Relaxed surfaces of CaBi2Ta2O9 (Cmc21)

Miller indices refer to the conventional cell with roughly a = 24.9 Å, b = 5.4 Å, c = 5.5 Å. A slab's termination, or an adsorbate's site, needn't be the most stable one. Unless it was free, the lattice is the bulk crystal's, which may come from another functional.

A (100) slab (4 Bi, 2 Ca, 18 O and 4 Ta atoms), relaxed in r2SCAN:
28
Lattice="5.4347 0 0 0 5.4906 0 0 0 27.5222" pbc="T T F"
O 2.282 1.291 7.553
O 3.152 4.037 7.553
Bi 3.694 0.247 8.579
Bi 1.741 2.992 8.579
O 3.373 2.527 9.973
O 2.061 5.273 9.973
O 5.213 0.914 11.543
O 0.221 3.659 11.543
Ta 4.067 2.573 11.727
Ta 1.367 5.319 11.727
O 2.55 1.273 12.297
O 2.885 4.019 12.297
Ca 4.042 0.002 13.761
O 4.523 2.393 13.761
Ca 1.393 2.748 13.761
O 0.912 5.139 13.761
O 2.55 1.273 15.225
O 2.885 4.019 15.225
Ta 4.067 2.573 15.795
Ta 1.367 5.319 15.795
O 5.213 0.914 15.979
O 0.221 3.659 15.979
O 3.373 2.527 17.549
O 2.061 5.273 17.549
Bi 3.694 0.247 18.943
Bi 1.741 2.992 18.943
O 2.282 1.291 19.969
O 3.152 4.037 19.969

A (100) slab (4 Bi, 2 Ca, 18 O and 4 Ta atoms), relaxed in r2SCAN with the first 10 atoms held:
28
Lattice="5.4347 0 0 0 5.4906 0 0 0 26.0276" pbc="T T F"
O 0.936 2.484 11.384
O 4.499 5.229 11.384
Bi 1.203 0.231 12.503
Bi 4.232 2.976 12.503
O 2.631 1.447 13.809
O 5.348 1.447 13.761
O 0.087 4.193 13.761
O 2.804 4.193 13.809
Bi 3.92 0.231 15.067
Bi 1.515 2.976 15.067
O 1.763 2.337 7.55
O 3.671 5.082 7.55
Ca 1.465 0.068 7.686
Ca 3.97 2.814 7.686
O 5.203 1.354 9.057
O 0.231 4.099 9.057
Ta 1.367 2.605 9.547
Ta 4.067 5.35 9.547
O 2.42 0.838 9.69
O 3.015 3.583 9.69
O 3.77 2.581 16.073
O 1.664 5.327 16.073
Ta 4.028 2.622 17.906
Ta 1.407 5.367 17.906
O 5.426 1.234 18.058
O 0.008 3.979 18.058
O 2.719 1.234 18.389
O 2.715 3.979 18.389

A (111) slab (12 Bi, 6 Ca, 54 O and 12 Ta atoms), relaxed in r2SCAN with the first 28 atoms held:
84
Lattice="7.7254 0 0 1.9116 12.6983 0 0 0 25.8122" pbc="T T F"
Bi 7.122 3.606 11.328
O 3.097 7.328 11.358
Bi 3.04 3.572 11.547
O 1.169 4.858 11.459
O 8.594 9.042 11.526
O 4.909 4.887 11.588
O 6.871 11.169 11.863
O 6.365 7.236 11.952
Ta 2.844 9.079 11.995
Ta 6.726 9.082 11.976
O 6.683 0.601 12.181
O 4.714 9.545 12.273
O 1.186 2.287 12.537
O 2.416 11.079 12.454
Ta 0.932 0.425 12.617
Ta 4.814 0.428 12.598
O 4.714 12.595 12.743
O 4.454 2.196 13.13
O 6.983 4.612 13.375
O 2.998 4.546 13.49
Bi 5.211 5.846 13.626
Bi 1.129 5.812 13.845
O 2.424 8.688 13.83
O 6.949 9.295 13.899
Ca 4.958 10.792 14.315
Ca 8.78 10.786 14.356
O 6.949 12.345 14.368
O 0.513 0.247 14.485
Bi 6.698 4.085 7.5
Bi 3.038 4.122 7.593
O 1.185 5.309 7.578
O 4.763 5.332 7.565
O 4.728 9.577 7.636
O 2.887 11.744 7.76
O 5.141 2.515 8.04
O 7.068 7.759 8.077
O 0.441 2.475 8.212
O 2.556 7.899 8.22
Ta 2.828 9.732 8.214
O 8.554 10.022 8.233
Ta 6.593 9.531 8.263
O 2.809 1.117 8.391
O 6.37 11.626 8.534
Ta 0.922 0.721 8.663
Ta 4.745 0.812 8.819
O 6.641 0.427 9.013
Bi 1.036 6.588 9.232
O 3.077 4.916 9.547
O 6.738 4.908 9.461
Bi 4.804 6.268 9.819
O 6.168 9.396 10.039
O 3.06 9.999 10.033
O 1.161 0.245 10.49
Ca 8.733 11.349 10.514
O 4.35 0.881 10.639
Ca 4.903 11.39 10.603
Bi 3.373 2.955 15.271
O 5.052 4.344 15.317
O 1.137 4.302 15.473
O 4.751 8.39 15.498
Bi 7.033 2.756 15.647
O 6.807 6.63 15.632
O 3.097 10.583 15.657
O 2.427 6.667 15.878
Ta 2.89 8.591 15.912
Ta 6.723 8.559 15.994
O 8.603 9.041 16.069
O 6.228 10.515 16.14
O 2.879 0.022 16.152
O 5.084 1.697 16.384
O 8.643 11.975 16.453
Ta 2.897 12.534 16.519
Ta 6.745 12.481 16.537
O 0.63 1.638 16.911
Bi 5.331 5.412 17.133
O 3.313 4.196 17.256
Bi 1.53 5.295 17.272
O 6.874 4.068 17.371
O 6.515 8.541 17.826
O 2.999 8.825 17.753
Ca 4.881 10.295 18.048
Ca 8.778 10.343 18.035
O 2.99 11.671 18.169
O 6.657 11.882 18.285

A (311) slab (12 Bi, 6 Ca, 54 O and 12 Ta atoms), relaxed in r2SCAN with the first 34 atoms held:
84
Lattice="7.7254 0 0 -1.9907 13.8233 0 0 0 26.5899" pbc="T T F"
Ca 1.055 6.934 11.346
Ca 4.958 6.951 11.309
O -1.36 11.221 11.303
O 2.542 2.568 11.562
O 4.771 4.421 11.652
O -0.776 8.429 11.789
Ta 2.903 4.335 12.095
Ta 6.746 4.327 12.112
O 2.424 8.974 12.066
O 1.169 13.476 12.206
O 4.909 13.38 12.297
O 0.891 4.698 12.509
O 3.048 6.372 12.563
Bi 1.387 0.769 12.787
Bi 5.031 0.676 12.989
O 6.319 6.122 13.106
O 4.771 8.332 13.457
Bi 5.211 11.455 13.466
Bi 1.129 11.362 13.668
O 6.327 3.444 13.768
O 0.891 7.5 13.802
Ta -0.979 8.042 13.828
Ta 2.903 8.051 13.81
O -0.743 12.622 13.939
O 3.126 4.009 14.002
O 2.998 12.615 14.071
O -0.726 9.854 14.264
O 3.176 1.201 14.524
Ca 1.135 5.332 14.816
O 2.542 9.602 14.81
Ca 4.957 5.315 14.853
O 6.445 0.949 15.069
O 0.948 2.802 15.158
O 3.126 6.81 15.296
O 2.898 4.338 7.695
O 0.824 6.232 8.145
O 6.566 4.272 8.228
O 7.184 1.231 8.639
Ta 2.74 5.841 8.606
O 3.036 1.065 8.714
Ta 6.713 6.066 8.704
O 4.687 6.267 8.757
Bi 5.591 2.484 9.142
O -1.031 8.094 9.069
Bi 1.416 2.225 9.322
O 2.525 7.879 9.47
O 0.807 10 10.003
O 3.115 11.418 10.04
Bi 1.295 13.16 9.961
Bi 4.978 13.071 10.096
O 2.368 5.15 10.302
Ta 2.769 9.559 10.303
O 5.129 0.41 10.442
O 4.692 9.249 10.409
Ta -1.027 9.558 10.359
O -0.794 5.756 10.539
O 1.15 0.424 10.596
O 6.896 2.9 10.897
O 6.363 7.457 15.576
Ta 2.91 2.688 15.678
Ta 6.801 2.691 15.667
O 5.076 11.96 15.661
O 1.125 11.812 15.774
O 4.81 3.159 15.988
O 7.002 4.835 16.045
Bi 3.21 12.876 16.238
Bi -0.768 12.668 16.437
O 2.447 4.561 16.492
Bi 5.369 9.402 16.969
Bi 1.768 9.595 16.966
O 4.846 5.851 17.206
O 0.996 6.7 17.154
O 2.659 2.081 17.411
Ta -0.885 6.334 17.439
Ta 2.949 6.257 17.445
O 3.26 10.968 17.374
O 6.948 2.476 17.522
O -0.872 10.871 17.494
O 3.242 8.191 17.736
Ca 1.106 3.705 18.216
Ca 5.036 3.787 18.2
O 6.362 8.027 18.213
O 6.948 5.084 18.789
O 2.843 5.226 18.96

A (110) slab (8 Bi, 4 Ca, 36 O and 8 Ta atoms), relaxed in r2SCAN:
56
Lattice="5.4906 0 0 0 12.8413 0 0 0 25.2813" pbc="T T F"
O 4.306 11.166 7.38
O 0.703 0.74 7.793
Bi 2.867 7.065 7.855
O 5.013 8.244 7.997
Ca 2.597 12.579 8.355
O 3.639 1.809 8.508
Ta 5.194 10.03 8.454
O 1.455 5.612 8.639
O 4.103 5.628 8.661
Ta 5.315 1.43 9.21
O 1.39 10.533 9.214
Bi 2.684 3.987 9.686
O 2.558 7.98 9.739
O 0.447 3.099 9.778
O 4.175 10.264 9.99
Bi 0.065 6.426 10.054
O 1.359 0.452 10.345
O 4.201 0.339 10.602
Ta 2.559 9.498 10.917
O 4.256 4.983 11.317
O 1.482 5.077 11.327
Ca 0.129 11.522 11.356
Ta 2.65 0.646 11.75
O 2.447 11.301 11.745
O 2.71 2.478 11.803
O 0.868 9.127 11.782
Bi 0.193 3.567 12.265
O 3.657 8.876 12.302
O 0.912 0.515 12.979
Bi 2.938 5.825 13.016
O 3.613 0.264 13.5
O 5.455 6.914 13.479
Ta 5.395 8.746 13.531
O 5.192 10.932 13.536
Ca 2.874 10.71 13.926
O 4.227 4.314 13.955
O 1.511 4.408 13.964
Ta 5.304 12.735 14.364
O 1.455 9.052 14.68
O 4.105 8.94 14.936
Bi 2.81 2.965 15.227
O 1.43 11.969 15.291
O 5.303 1.412 15.542
O 3.192 6.293 15.503
Bi 5.43 5.404 15.595
Ta 2.57 7.962 16.071
O 4.135 11.7 16.068
O 1.357 3.763 16.621
O 4.2 3.78 16.643
O 0.893 7.582 16.773
Ta 2.448 12.203 16.827
Ca 5.342 9.654 16.926
O 2.267 1.147 17.284
Bi 0.122 2.327 17.426
O 3.448 8.651 17.488
O 1.56 11.067 17.901

A (511) slab (16 Bi, 8 Ca, 72 O and 16 Ta atoms), relaxed in r2SCAN with the first 45 atoms held:
112
Lattice="7.7254 0 0 1.8325 15.8354 0 0 0 27.3178" pbc="T T F"
O 2.919 3.118 11.39
O 4.613 13.774 11.403
O 8.459 12.886 11.556
Ta 2.744 13.421 11.685
Ta 6.588 13.409 11.701
O 8.515 8.005 11.838
Bi 3.22 0.982 12.104
Bi 5.132 4.192 12.137
Ca 4.799 10.523 12.097
Ca 8.702 10.548 12.064
Bi 6.863 0.847 12.28
Bi 1.049 4.057 12.312
Ta 2.765 7.811 12.266
Ta 6.647 7.822 12.251
O 6.842 15.079 12.527
O 4.635 8.085 12.735
O 4.992 2.016 12.823
O 2.968 11.883 12.859
O 1.007 1.979 12.95
O 2.384 14.713 13.004
O 6.792 9.706 13.159
O 6.168 12.352 13.25
O 2.337 9.341 13.633
O 2.345 6.583 13.685
O 6.921 4.228 13.926
O 6.87 7.082 14.039
O 3.08 0.876 14.383
O 2.463 3.862 14.402
O 6.821 0.763 14.452
O 8.515 11.418 14.464
O 4.635 10.531 14.617
Ta 6.647 11.066 14.747
Ta 2.765 11.054 14.762
O 4.692 5.649 14.899
Ca 4.879 8.193 15.125
Bi 1.308 1.836 15.198
Ca 0.976 8.168 15.158
Bi 8.955 14.462 15.165
Ta 2.823 5.467 15.312
Ta 6.667 5.455 15.328
Bi 4.873 14.327 15.341
Bi 4.952 1.701 15.374
O 3.018 12.724 15.589
O 0.812 5.73 15.797
O 6.87 9.528 15.921
O 2.725 13.878 7.715
O 6.73 11.769 7.967
O 8.341 15.714 8.004
O 3.043 5.446 8.185
O 6.531 8.615 8.159
O 4.821 15.452 8.289
O 6.904 5.598 8.364
O 2.655 8.502 8.41
O 1.037 1.58 8.532
Ta 2.588 15.576 8.519
O 4.503 10.55 8.741
Ca 4.704 12.886 8.798
Ta 6.606 15.732 8.826
Ca 8.585 12.804 8.86
Bi 3.027 3.484 9.115
Bi 6.947 3.573 9.079
Bi 1.545 6.58 9.053
Bi 5.418 6.843 9.132
Ta 6.513 10.251 9.054
Ta 2.75 10.074 9.316
O 8.538 10.451 9.431
O 1.141 4.373 9.818
O 6.809 14.153 9.752
O 4.934 4.277 9.904
O 2.813 12.139 10.023
O 4.766 1.169 10.088
O 2.336 14.957 10.26
O 6.187 11.687 10.61
O 6.117 8.986 10.7
O 2.933 6.649 10.805
O 2.977 9.492 11.052
O 6.294 6.266 11.218
O 6.93 3.226 11.286
O 3.021 15.482 15.89
O 2.956 7.421 16.145
O 6.224 12.326 16.134
O 6.764 15.5 16.079
O 2.326 10.06 16.293
O 6.463 3.927 16.582
O 6.221 6.848 16.747
O 3.099 1.817 16.763
O 3.008 4.787 17.097
O 8.825 14.482 17.396
O 4.701 9.012 17.527
O 4.843 14.284 17.499
O 8.544 8.127 17.608
Ta 2.824 8.589 17.861
Ta 6.657 8.6 17.915
Bi 1.363 11.738 18.148
Bi 5.475 11.941 18.218
O 6.604 1.374 18.346
Ta 2.93 2.806 18.321
O 1.036 3.317 18.268
Ta 6.723 3.265 18.337
Ca 1.047 5.872 18.263
Bi 6.982 15.244 18.296
Bi 2.971 15.008 18.4
O 6.978 10.397 18.568
O 4.725 3.483 18.717
Ca 4.944 5.931 18.658
O 7.042 13.111 18.919
O 2.971 7.106 18.955
O 2.389 10.074 18.977
O 2.826 13.016 19.042
O 6.928 4.805 19.34
O 6.331 7.61 19.367
O 2.86 1.438 19.452

A (100) slab (12 Bi, 6 Ca, 54 O and 12 Ta atoms), relaxed in r2SCAN with the first 30 atoms held:
84
Lattice="7.7254 0 0 -3.7441 11.5875 0 0 0 27.5706" pbc="T T F"
O 2.929 0.396 12.503
O 6.2 0.994 12.503
Ca 1.016 2.877 12.503
Ca 4.838 2.918 12.503
O -0.894 4.258 12.503
O 2.377 4.856 12.503
Ca 4.919 6.74 12.503
Ca 1.015 6.781 12.503
O 3.008 8.121 12.503
O -1.446 8.719 12.503
Ca -2.808 10.643 12.503
Ca 1.095 10.602 12.503
O 0.773 1.049 14.046
O 3.008 2.693 14.046
O 4.675 4.911 14.046
O -0.816 6.556 14.046
O 0.852 8.774 14.046
O 3.087 10.418 14.046
Ta 2.784 0.825 14.55
Ta 6.627 0.844 14.55
Ta -1.039 4.687 14.55
Ta 2.804 4.707 14.55
Ta 2.863 8.55 14.55
Ta -1.019 8.569 14.55
O 4.652 0.386 14.657
O 6.208 2.717 14.657
O 0.829 4.249 14.657
O 2.385 6.579 14.657
O 4.731 8.111 14.657
O -1.438 10.442 14.657
Bi 1.029 6.52 8.267
Bi 1.109 10.846 8.295
O 6.567 0.419 8.639
O 2.932 0.803 8.57
O 2.599 4.684 8.581
O -0.619 5.263 8.71
O -0.399 8.127 8.774
O 2.294 9.057 8.754
O 2.13 6.626 10.235
O 4.685 8.084 10.342
O 4.67 0.101 10.369
Ta 2.725 0.767 10.352
O 6.179 2.71 10.352
Ta 2.773 4.581 10.369
O -1.468 10.391 10.36
Ta 6.636 0.876 10.473
Ta -1.019 4.681 10.46
Ta -1.037 8.53 10.501
Ta 2.859 8.595 10.508
O 0.825 4.144 10.577
O 0.787 1.072 10.814
O 3.07 2.657 10.837
O 4.672 4.909 10.794
O 3.142 10.433 11.011
O -0.861 6.541 11.066
O 0.833 8.799 11.079
O -0.719 8.344 16.349
O 6.944 0.525 16.362
O 2.372 1.001 16.383
O 3.066 4.331 16.415
O -1.417 4.808 16.373
O 2.59 8.905 16.403
Bi 1.285 2.935 17.37
Bi 4.946 3.27 17.42
Bi -2.81 10.777 17.379
Bi 1.309 10.436 17.48
Bi 4.503 6.847 17.634
Bi 0.915 6.775 17.784
O 3.045 2.694 18.608
O 2.772 6.749 18.712
O 3.127 10.671 18.681
O 0.853 1.163 18.753
O 0.695 4.548 18.753
O 5.082 4.982 18.771
O -2.596 8.53 18.752
O 0.781 8.829 18.77
O -1.258 10.793 18.98
O 6.3 2.68 19.155
O 4.758 0.41 19.323
O -0.508 6.739 19.48
Bi 2.831 1.071 19.913
Bi 6.744 0.778 19.961
Bi -0.931 4.69 20.023
Bi -0.956 8.802 19.973
